Relaxed structures: amorphous Al62Hf38 oxynitride with 19% N

A learned potential made each cell by melting and quenching, and DFT then relaxed it at 0 K.

A cell of the glass, with its volume free (Al24Hf15N12O48), relaxed in r2SCAN+rVV10:
99
Lattice="10.5282 0 0 0 10.5282 0 0 0 10.5282" pbc="T T T"
N 7.143 4.596 0.408
Al 6.718 7.779 0.368
O 6.798 9.496 0.427
O 9.192 0.755 0.71
Al 6.026 3.297 0.842
Al 8.908 4.634 0.792
Al 10.099 9.651 0.766
O 1.122 0.161 0.881
O 4.042 0.58 0.854
O 4.285 3.254 0.953
Hf 2.443 4.063 1.054
Hf 3.108 9.272 1.05
N 10.258 5.84 1.169
O 0.522 3.249 1.442
N 1.495 8.056 1.655
O 9.337 8.651 2.046
O 6.904 7.419 2.062
O 4.19 7.997 2.198
O 6.496 2.386 2.296
O 8.827 3.834 2.447
Al 10.479 7.331 2.387
Al 1.486 0.679 2.582
Hf 8.455 1.631 2.584
O 2.421 2.135 2.733
Hf 4.442 1.454 2.84
Al 0.091 4.621 2.831
O 1.984 4.805 2.888
O 5.54 5.363 3.116
Al 7.751 8.608 3.099
N 2.931 10.168 3.064
Al 5.468 7.155 3.167
O 10.404 0.835 3.262
O 8.015 10.376 3.329
O 10.327 6.224 3.695
Hf 7.059 4.137 3.793
Hf 2.68 8.346 3.781
O 4.287 3.224 3.915
O 5.48 0.667 4.252
O 0.188 3.572 4.345
O 6.352 8.233 4.31
Hf 2.219 3.28 4.445
O 0.75 8.72 4.364
N 7.965 2.365 4.549
Al 4.548 4.917 4.602
O 4.146 6.814 4.582
O 8.78 8.214 4.58
Hf 9.695 10.09 4.685
O 8.239 5.341 4.763
Al 9.378 6.616 5.174
Al 6.738 1.174 5.364
Al 9.505 2.9 5.436
N 5.993 4.521 5.691
O 3.087 4.706 5.654
O 10.002 1.256 5.944
O 2.048 2.019 5.899
O 7.897 10.385 5.948
Al 0.99 8.125 6.106
O 0.4 6.459 6.187
N 2.726 8.516 6.157
Hf 7.095 8.485 6.242
Al 4.098 7.285 6.322
Al 7.612 5.146 6.58
O 9.309 4.121 6.745
O 10.323 9.229 6.697
O 6.067 1.754 6.846
N 8.261 6.897 6.891
N 5.287 8.428 7.115
Al 5.698 3.405 7.165
Al 3.049 4.593 7.416
Al 0.062 5.158 7.414
Hf 9.42 0.284 7.601
Al 1.733 2.081 7.596
O 1.406 3.984 7.7
O 3.676 6.209 7.739
Hf 3.674 9.543 7.812
O 4.131 3.388 8.091
O 2.914 0.877 8.173
N 6.94 4.402 8.175
O 8.06 9.333 8.287
O 0.379 1.341 8.489
O 8.258 1.533 8.567
Al 8.99 7.67 8.589
O 10.335 6.326 8.716
O 5.018 10.505 8.97
Al 7.684 3.106 9.28
Hf 6.874 0.207 9.466
Al 6.746 5.627 9.51
Al 3.773 6.711 9.47
O 3.121 8.432 9.528
Hf 4.122 1.782 9.674
O 7.868 7.003 9.789
O 10.184 8.663 9.81
N 6.208 2.112 9.991
O 9.334 3.447 9.998
O 5.423 6.774 10.049
O 2.167 2.574 10.077
N 2.546 5.663 10.298
Hf 0.215 2.02 10.428
Hf 0.882 6.849 10.404

A cell of the glass, with its volume free (Al25Hf15N11O51), relaxed in r2SCAN+rVV10:
102
Lattice="10.482 0 0 0 10.482 0 0 0 10.482" pbc="T T T"
O 9.532 9.711 0.093
Hf 2.377 9.884 0.33
N 3.064 3.562 0.468
Hf 4.463 5.123 0.453
Hf 8.676 3.276 0.798
Al 5.543 8.119 0.774
O 0.907 0.817 0.886
N 3.724 0.944 0.941
N 0.801 5.369 0.918
Al 9.848 6.434 0.862
O 6.702 9.456 0.862
O 8.462 5.311 1.19
N 3.121 6.301 1.338
Hf 5.787 0.776 1.44
O 6.854 2.53 1.635
Hf 8.683 9.331 1.866
Al 3.036 2.596 2.006
O 5.784 4.903 1.981
N 10.001 7.706 2.241
Al 0.422 1.265 2.443
N 2.299 9.139 2.372
O 9.58 2.464 2.539
Al 3.339 7.592 2.545
O 5.152 7.587 2.545
Al 1.752 5.449 2.574
O 7.592 7.766 2.847
O 4.554 2.253 2.995
Al 5.948 3.39 2.99
O 5.063 10.05 3.012
O 7.417 0.108 3.082
O 1.986 1.597 3.142
Al 0.667 8.828 3.135
O 2.553 3.986 3.212
N 10.04 10.352 3.229
Al 5.922 5.977 3.476
Hf 3.28 0.08 3.575
O 0.181 5.389 3.767
O 2.499 6.708 3.792
Hf 6.405 8.891 4.049
Hf 8.629 1.409 4.086
O 7.65 5.426 4.091
Hf 9.118 6.894 4.062
O 7.013 2.695 4.261
O 5.158 4.501 4.281
O 0.548 8.179 4.847
Hf 3.588 3.171 4.854
O 5.86 7.089 4.931
O 3.323 8.935 4.964
O 8.464 8.535 5.119
Al 7.643 4.06 5.232
O 3.701 1.11 5.311
Al 2.19 7.482 5.36
Hf 0.335 4.546 5.515
N 9.216 3.163 5.575
O 6.069 9.827 5.848
O 8.922 0.487 5.878
O 1.696 3.081 5.877
Al 10.006 9.435 5.902
O 1.945 5.901 6.222
O 9.528 5.958 6.2
O 1.097 10.409 6.198
Al 6.094 6.275 6.487
O 4.139 3.722 6.619
Hf 4.083 9.949 6.606
O 6.82 4.652 6.723
Al 8.93 1.948 6.908
Al 6.844 8.993 7.233
Hf 1.63 1.463 7.336
O 4.591 6.425 7.309
O 7.356 7.29 7.291
O 2.777 8.432 7.483
Al 9.147 6.898 7.633
N 10.053 8.541 7.608
Hf 3.044 4.99 7.691
O 7.344 2.121 7.767
O 3.645 0.928 7.888
O 5.254 8.937 7.974
O 10.184 1.739 8.061
Al 6.564 3.692 8.217
Al 1.245 8.972 8.284
O 7.762 9.855 8.464
O 2.264 3.066 8.609
Al 4.137 7.722 8.612
O 1.325 5.339 8.883
N 1.44 0.165 9.058
Al 7.324 0.947 9.13
O 5.017 3.828 9.106
Al 9.077 8.81 9.194
O 3.514 6.214 9.36
O 7.611 4.253 9.53
Hf 3.902 2.117 9.58
N 8.949 6.981 9.608
Al 10.402 1.119 9.863
O 5.795 1.224 9.872
O 1.49 8.121 9.893
Al 1.336 3.998 10.107
Al 7.599 5.89 10.201
O 8.531 1.467 10.263
Al 1.935 6.461 10.315
O 4.124 8.661 10.323
O 10.448 2.941 10.355
O 6.03 6.654 10.388

A cell of the glass, with its volume free (Al24Hf15N12O48), relaxed in r2SCAN+rVV10:
99
Lattice="10.5347 0 0 0 10.5347 0 0 0 10.5347" pbc="T T T"
Al 2.8 3.187 0.079
O 5.798 10.119 0.222
Hf 10.495 2.243 0.508
O 5.25 5.805 0.518
Hf 5.511 1.784 0.554
Al 6.736 6.836 0.568
O 8.104 5.75 0.753
Al 2.162 6.29 0.962
Al 9.719 5.13 1.113
O 1.785 2.255 1.186
N 6.739 3.443 1.175
Al 10.366 8.113 1.345
O 4.072 3.367 1.483
O 9.362 1.12 1.704
N 0.408 6.376 1.661
Al 5.354 4.536 1.775
O 4.219 0.836 1.932
N 6.251 7.796 2.049
N 0.985 9.442 1.98
O 9.761 3.626 2.171
Hf 5.694 9.876 2.237
O 6.744 1.025 2.282
N 3.003 6.685 2.522
O 9.084 8.671 2.456
Al 2.405 8.522 2.622
Hf 7.996 2.47 2.722
Hf 3.036 2.145 2.981
O 4.028 9.075 3.023
Al 4.726 7.194 3.129
Hf 10.105 10.384 3.116
O 1.741 4.017 3.235
Al 7.677 7.985 3.207
O 5.338 5.399 3.388
O 1.075 1.644 3.724
Al 0.114 3.224 3.766
Hf 1.446 5.891 3.889
O 7.044 9.428 4.01
O 7.192 3.621 4.159
O 7.832 6.724 4.344
N 9.205 1.96 4.363
N 4.253 2.88 4.396
O 2.136 8.191 4.354
O 3.052 0.448 4.649
Al 6.992 5.266 4.646
O 10.347 4.688 4.732
Al 4.401 4.613 4.85
O 4.882 7.807 4.885
Al 3.62 9.216 5.023
N 0.127 9.927 5.089
Al 1.437 0.754 5.224
O 2.842 5.353 5.341
Al 4.639 1.453 5.502
Al 6.189 8.911 5.454
O 0.399 6.869 5.638
Al 1.046 8.464 5.702
O 5.089 10.249 5.658
Hf 8.114 2.713 5.918
O 5.69 5.332 5.906
O 8.133 4.898 6.199
Al 9.829 5.634 6.275
O 6.178 2.23 6.364
Al 10 0.054 6.642
O 2.486 9.074 6.607
O 8.477 0.832 6.835
O 0.975 1.13 6.903
O 3.726 1.869 6.96
Al 2.273 5.22 7.015
O 6.751 8.298 6.987
O 0.576 4.702 7.3
Hf 6.893 6.242 7.378
O 8.902 6.679 7.708
O 3.642 4.41 7.837
O 10.128 9.226 7.794
O 8.939 2.993 7.909
Hf 5.211 2.973 8.039
O 2.474 6.637 7.967
Hf 2.644 1.149 8.413
Al 10.514 3.587 8.513
O 4.181 10.13 8.494
Al 8.242 1.146 8.595
O 4.811 7.577 8.605
Hf 2.904 8.504 8.577
N 6.15 4.845 8.706
Al 8.758 8.214 8.701
O 7.874 9.898 8.844
Hf 5.984 9.278 8.919
O 1.367 2.652 9.233
N 6.786 2.07 9.313
Hf 4.08 5.816 9.292
O 1.731 10.053 9.333
Al 0.02 9.881 9.425
O 7.177 7.574 9.524
O 9.809 0.939 9.561
N 4.012 2.226 9.621
Hf 7.623 3.935 9.891
N 9.774 3.991 10.164
O 9.863 8.448 10.191
O 2.58 4.919 10.444
O 2.824 7.481 10.351

A cell of the glass, with its volume free (Al25Hf15N11O51), relaxed in r2SCAN+rVV10:
102
Lattice="10.5727 0 0 0 10.5727 0 0 0 10.5727" pbc="T T T"
Hf 10.047 7.326 0.04
O 2.795 1.133 0.388
O 2.846 8.771 0.485
O 8.647 6.037 0.552
Al 7.147 7.057 0.652
O 4.089 6.481 0.771
N 8.517 8.89 0.753
N 5.289 10.472 0.768
O 10.523 0.697 0.882
Al 9.073 1.958 0.853
O 6.337 5.3 1.014
Al 2.887 2.847 1.112
O 4.557 3.476 1.322
Al 7.979 4.583 1.283
O 0.473 8.331 1.504
Hf 2.185 6.934 1.578
Al 9.98 9.74 1.617
O 8.052 0.91 1.896
Al 4.705 5.225 1.92
Hf 6.78 9.815 1.877
Hf 3.635 9.852 1.947
O 9.031 3.352 1.977
O 6.463 7.751 2.084
O 2.962 5.174 2.395
O 1.851 2.63 2.573
O 0.598 5.868 2.873
O 3.076 8.052 3.024
O 7.977 5.25 3.077
O 5.185 9.823 3.251
O 2.26 10.402 3.278
Al 6.916 6.718 3.421
O 9.981 10.237 3.36
O 5.362 5.664 3.521
Al 8.379 1.043 3.685
Hf 1.798 4.335 3.749
O 8.592 7.624 3.687
Al 8.425 3.566 3.75
Hf 0.932 1.148 3.999
O 7.593 10.053 4.044
O 7.048 2.421 4.143
N 9.709 2.183 4.252
Hf 9.781 6.135 4.443
Al 9.208 9.066 4.503
O 6.27 7.594 4.817
Hf 2.251 8.681 4.785
O 3.527 4.204 4.922
O 0.228 8.11 4.991
Al 4.475 5.742 5.055
Hf 5.791 9.515 5.136
O 8.867 4.428 5.218
O 1.537 2.612 5.287
N 0.713 4.977 5.414
O 3 6.715 5.446
O 3.885 9.528 5.621
O 1.264 10.49 5.646
Al 10.3 3.343 5.693
O 4.021 1.481 5.762
Hf 5.905 2.344 5.863
O 6.579 0.571 6.226
Al 3.057 2.961 6.196
O 8.709 6.862 6.242
O 9.084 9.767 6.196
O 5.764 5.708 6.349
Al 6.956 7.068 6.401
Al 1.783 5.905 6.54
O 2.131 8.652 7.029
Hf 2.861 0.15 7.057
O 4.583 3.498 7.067
N 6.501 8.7 7.092
Hf 0.07 8.878 7.222
Al 7.663 10.152 7.2
O 9.933 2.71 7.263
O 7.019 3.075 7.372
O 0.543 6.84 7.391
Al 6.082 4.618 7.726
O 2.37 4.784 7.842
O 2.52 2.077 7.921
Al 9.348 6.319 7.858
O 7.779 5.341 8.13
Al 5.305 8.662 8.47
Hf 8.73 3.466 8.561
O 4.038 7.354 8.565
N 4.036 10.019 8.636
Al 3.666 3.525 8.693
N 1.049 10.149 8.703
N 9.359 7.993 8.777
O 10.139 4.996 8.921
O 7.865 10.536 8.851
N 5.068 4.758 9.24
Hf 2.432 8.412 9.154
Al 1.324 5.019 9.3
O 4.789 2.28 9.548
Al 7.933 8.945 9.56
Hf 1.048 1.297 9.721
Al 4.941 6.462 9.813
N 6.37 7.773 9.754
O 9.893 2.407 9.896
Al 4.394 0.646 9.983
O 2.18 3.607 10.16
N 1.425 6.658 10.154
O 7.517 3.251 10.516
Al 5.712 3.541 10.472

A cell of the glass, with its volume free (Al24Hf15N12O48), relaxed in r2SCAN+rVV10:
99
Lattice="10.494 0 0 0 10.494 0 0 0 10.494" pbc="T T T"
Hf 2.412 0.484 0.011
Al 0.081 3.465 0.137
Al 5.298 2.74 0.394
N 4.061 4.125 0.544
Al 7.283 7.141 0.481
O 1.405 2.166 0.689
O 9.287 2.319 0.923
O 1.103 4.688 0.997
O 10.141 9.955 1.129
Al 9.865 8.225 1.281
Hf 2.929 8.09 1.427
O 1.039 7.515 1.626
Hf 8.033 4.023 1.713
Al 7.263 10.154 1.688
Al 5.112 5.134 1.769
N 6.9 5.804 1.754
O 5.477 10.132 1.817
O 7.611 8.424 1.861
O 2.443 10.252 1.858
O 6.196 3.058 1.967
O 4.085 6.559 2.012
Hf 2.432 3.532 2.27
Al 0.365 5.842 2.302
Hf 10.312 0.937 2.432
O 9.46 6.955 2.53
O 8.197 0.702 2.784
O 3.741 2.087 2.755
O 9.606 4.455 2.842
Al 7.75 7.025 3.02
Hf 4.051 0.109 3.162
O 0.947 2.655 3.287
O 4.376 4.483 3.299
O 1.787 5.276 3.285
O 3.789 8.541 3.42
Al 5.084 2.939 3.911
O 0.133 10.302 3.909
Hf 3.468 6.234 4.052
O 5.572 1.129 4.19
Al 0.05 3.831 4.47
Hf 7.55 1.429 4.622
O 6.714 3.472 4.633
O 9.236 2.544 4.748
N 7.483 7.151 4.76
O 3.123 0.067 5.041
O 2.241 7.601 4.966
N 10.357 5.521 5.345
Al 3.64 8.72 5.351
Al 9.997 9.795 5.436
O 4.16 2.736 5.489
Al 8.977 6.744 5.65
O 4.69 7.022 5.607
O 5.343 9.452 5.602
O 3.083 5.038 5.67
O 10.147 8.1 5.676
N 8.364 0.014 5.838
Al 6.255 7.931 5.788
Al 0.969 6.943 5.866
Hf 4.869 0.956 6.342
N 0.871 3.242 6.289
Al 6.921 3.686 6.439
Al 2.764 3.283 6.517
Al 2.173 0.217 6.567
N 0.428 0.241 6.736
N 6.722 1.823 6.716
Hf 9.744 2.029 6.691
Al 4.27 5.525 6.902
O 2.947 9.131 7.021
O 5.939 4.985 7.133
O 3.073 1.508 7.348
Hf 10.448 4.862 7.405
O 9.092 6.456 7.439
N 8.604 3.851 7.452
O 6.847 7.993 7.525
O 1.324 6.661 7.627
Hf 7.516 0.045 7.715
O 3.367 4.258 7.965
O 5.482 10.416 8.123
O 4.183 6.814 8.197
O 9.031 9.152 8.268
Al 10.291 10.315 8.42
N 9.142 1.268 8.601
Al 5.849 7.01 8.625
Al 8.484 7.553 8.591
Hf 2.5 8.08 8.682
O 0.85 3.957 9.088
Al 7.825 4.404 9.058
O 1.253 9.822 9.234
O 7.164 6.049 9.339
Hf 2.631 4.838 9.729
O 6.919 3.069 9.965
Al 8.214 1.665 10.11
O 5.993 8.016 10.105
Hf 5.368 10.018 10.078
O 2.506 6.729 10.218
N 3.468 9.15 10.221
O 8.952 7.532 10.347
N 7.25 0.211 10.427
O 4.286 1.341 10.378
O 9.027 4.517 10.424

A cell of the glass, with its volume free (Al25Hf15N11O51), relaxed in r2SCAN+rVV10:
102
Lattice="10.6092 0 0 0 10.6092 0 0 0 10.6092" pbc="T T T"
O 1.418 4.433 0.193
Hf 3.445 5.41 0.197
Al 1.167 7.381 0.25
N 8.316 5.806 0.346
O 10.48 1.924 0.476
Al 5.277 2.828 0.797
O 8.934 8.595 0.813
O 3.681 3.499 0.906
Hf 6.404 6.575 0.858
Hf 10.078 10.475 0.891
O 2.712 7.096 1.124
Hf 1.858 2.445 1.177
O 6.602 3.978 1.202
Hf 10.188 4.823 1.185
N 5.801 8.467 1.238
O 3.558 9.866 1.372
N 0.1 6.658 1.669
O 5.498 1.484 1.795
O 8.415 0.239 1.952
O 1 0.332 2.049
N 4.786 5.949 1.995
Hf 6.355 10.404 1.967
Al 9.245 7.597 2.253
Hf 4.025 7.934 2.392
O 0.765 3.717 2.63
O 8.886 4.044 2.733
Al 7.265 4.626 2.766
O 2.848 1.957 2.871
O 7.736 6.628 2.864
Hf 2.684 10.524 3.039
O 2.19 8.584 3.208
O 9.69 8.938 3.444
O 4.81 9.703 3.446
Al 10.066 3.114 3.696
Al 4.538 5.395 3.699
Al 8.812 0.06 3.782
O 7.026 0.074 3.963
O 9.803 1.471 3.955
Al 0.741 8.433 4.126
O 3.332 4.249 4.276
N 6.242 4.966 4.335
O 3.984 6.941 4.402
Al 3.351 2.412 4.513
Al 7.16 6.665 4.603
O 5.124 2.116 4.837
O 3.418 0.501 4.865
Hf 1.439 5.097 4.873
N 0.581 6.884 4.982
Hf 5.405 0.006 5.166
O 6.322 8.03 5.245
O 1.037 9.857 5.17
N 10.474 3.893 5.329
Al 5.894 3.531 5.506
O 7.553 3.009 5.647
O 8.782 0.024 5.714
O 8.506 6.326 5.673
O 2.099 2.239 5.756
Al 4.708 7.731 5.84
O 4.216 9.358 6.342
Al 10.314 10.108 6.276
Al 8.069 1.488 6.389
Al 10.036 7.041 6.362
Al 0.536 2.534 6.471
Hf 8.715 4.499 6.619
Hf 2.549 0.174 6.678
O 2.108 5.164 6.755
O 4.812 3.807 6.909
O 0.536 0.755 7.212
O 9.327 2.448 7.219
O 10.072 8.624 7.187
O 6.674 0.909 7.298
Al 3.725 5.15 7.399
N 4.541 6.798 7.443
O 10.174 5.679 7.496
O 3.767 1.215 7.78
N 7.288 4.945 8.045
O 1.986 9.148 7.961
O 0.998 3.04 8.146
Al 4.235 2.772 8.351
Al 6.141 6.377 8.435
Al 3.234 7.881 8.444
Hf 1.043 4.981 8.712
Al 0.352 8.996 8.804
O 3.312 4.208 8.88
Al 6.678 1.199 9.06
Hf 10.17 1.914 9.096
N 2.26 6.589 9.341
N 6.973 7.722 9.364
O 9.991 10.461 9.406
O 8.132 2.086 9.516
O 10.361 7.451 9.514
O 4.094 9.057 9.496
O 5.565 2.575 9.586
O 9.778 4.075 9.678
Hf 7.716 4.128 9.832
O 5.309 5.691 9.94
Al 5.817 8.977 10.03
Al 8.684 7.43 10.052
O 2.462 1.18 10.338
O 6.429 10.582 10.253
Al 2.849 10.084 10.411
O 1.257 9.182 10.519
